Relaxed surfaces of CaNi3 (R-3m)

Miller indices refer to the conventional cell with roughly a = 4.9 Å, c = 24.0 Å. A slab's termination, or an adsorbate's site, needn't be the most stable one. Unless it was free, the lattice is the bulk crystal's, which may come from another functional.

A (0001) slab (6 Ca and 18 Ni atoms, net moment 7.5 μB), relaxed in r2SCAN with the first 9 atoms held:
24
Lattice="4.9496 0 0 -2.4748 4.2865 0 0 0 30.4156" pbc="T T F"
Ni 0 1.44 13.45
Ni -1.228 3.567 13.45
Ni 1.228 3.567 13.45
Ca 2.475 1.429 14.889
Ni 0 2.858 15.527
Ca 0 0 16.164
Ni -1.228 2.149 17.603
Ni 1.228 2.149 17.603
Ni 0 4.275 17.603
Ni 0 0 7.782
Ca 2.475 1.429 7.85
Ni 0 1.441 9.592
Ni -1.227 3.566 9.592
Ni 1.227 3.566 9.592
Ca 2.475 1.429 11.453
Ni 0 2.858 11.506
Ni 0 0 11.552
Ni 2.475 1.429 19.52
Ca 0 0 19.552
Ni 0 2.858 19.561
Ni 2.475 0.006 21.447
Ni 1.242 2.14 21.447
Ni 3.707 2.14 21.447
Ca 0 0 22.993

A (10-10) slab (24 Ca and 72 Ni atoms, net moment 32.7 μB), relaxed in r2SCAN with the first 32 atoms held:
96
Lattice="4.9496 0 0 0 24.0497 0 0 0 26.4507" pbc="T T F"
Ca 2.475 0 11.797
Ni 0 1.932 11.785
Ca 2.475 3.371 11.797
Ni 2.475 7.99 11.797
Ni 2.475 12.025 11.797
Ni 2.475 16.06 11.797
Ca 2.475 20.679 11.797
Ni 0 22.118 11.808
Ni 1.247 14.101 12.505
Ni 3.703 14.101 12.505
Ni 1.228 17.965 12.516
Ni 3.722 17.965 12.516
Ni 0 0.027 13.225
Ca 0 4.646 13.225
Ni 2.475 6.084 13.236
Ca 0 8.017 13.225
Ni 2.475 9.949 13.214
Ca 0 11.387 13.225
Ni 0 16.006 13.225
Ni 0 20.041 13.225
Ni 1.247 1.932 13.945
Ni 3.703 1.932 13.945
Ni 1.228 22.118 13.934
Ni 3.722 22.118 13.934
Ni 0 17.965 14.643
Ni 2.475 4.008 14.654
Ni 2.475 8.043 14.654
Ca 2.475 12.662 14.654
Ni 0 14.101 14.665
Ca 2.475 16.033 14.654
Ca 2.475 19.404 14.654
Ni 2.475 24.023 14.654
Ca 0 20.504 7.17
Ca 0 0.16 7.615
Ni 2.475 22.182 7.668
Ni 0 16.166 7.791
Ni 1.22 14.179 8.34
Ni 3.73 14.179 8.34
Ni 1.258 18.068 8.312
Ni 3.691 18.068 8.312
Ca 2.475 11.495 8.398
Ca 2.475 4.327 8.609
Ni 2.475 16.074 8.778
Ni 2.475 20.112 8.813
Ni 2.475 0.044 9.041
Ca 2.475 7.941 8.967
Ni 0 6.043 9.105
Ni 0 9.864 9.076
Ni 1.208 22.11 9.618
Ni 3.742 22.11 9.618
Ni 1.226 1.929 9.712
Ni 3.724 1.929 9.712
Ni 0 4.001 10.261
Ca 0 12.599 10.332
Ca 0 19.456 10.335
Ni 2.475 14.102 10.385
Ca 0 16.037 10.428
Ni 2.475 17.958 10.368
Ni 0 24.022 10.374
Ni 0 8.012 10.453
Ni 1.281 9.965 11.046
Ni 3.669 9.965 11.046
Ni 1.265 6.033 11.068
Ni 3.685 6.033 11.068
Ni 1.275 6.083 15.396
Ni 3.675 6.083 15.396
Ni 1.259 9.991 15.393
Ni 3.691 9.991 15.393
Ca 0 -0.001 16.032
Ni 0 7.995 16.046
Ni 2.475 1.901 16.086
Ca 0 3.39 16.056
Ca 0 20.659 16.116
Ni 2.475 22.153 16.105
Ni 0 12.027 16.183
Ni 0 16.072 16.261
Ni 1.23 14.097 16.717
Ni 3.72 14.097 16.717
Ni 1.214 18.015 16.795
Ni 3.735 18.015 16.795
Ni 2.475 16.022 17.337
Ni 0 5.958 17.392
Ni 0 9.995 17.353
Ca 2.475 8.086 17.494
Ni 2.475 20.003 17.64
Ni 2.475 0 17.74
Ca 2.475 4.588 17.831
Ca 2.475 11.705 17.849
Ni 1.222 1.943 18.161
Ni 3.727 1.943 18.161
Ni 1.252 22.04 18.163
Ni 3.697 22.04 18.163
Ni 0 23.97 18.644
Ni 0 3.923 18.732
Ni 2.475 17.921 18.725
Ca 0 19.464 19.215
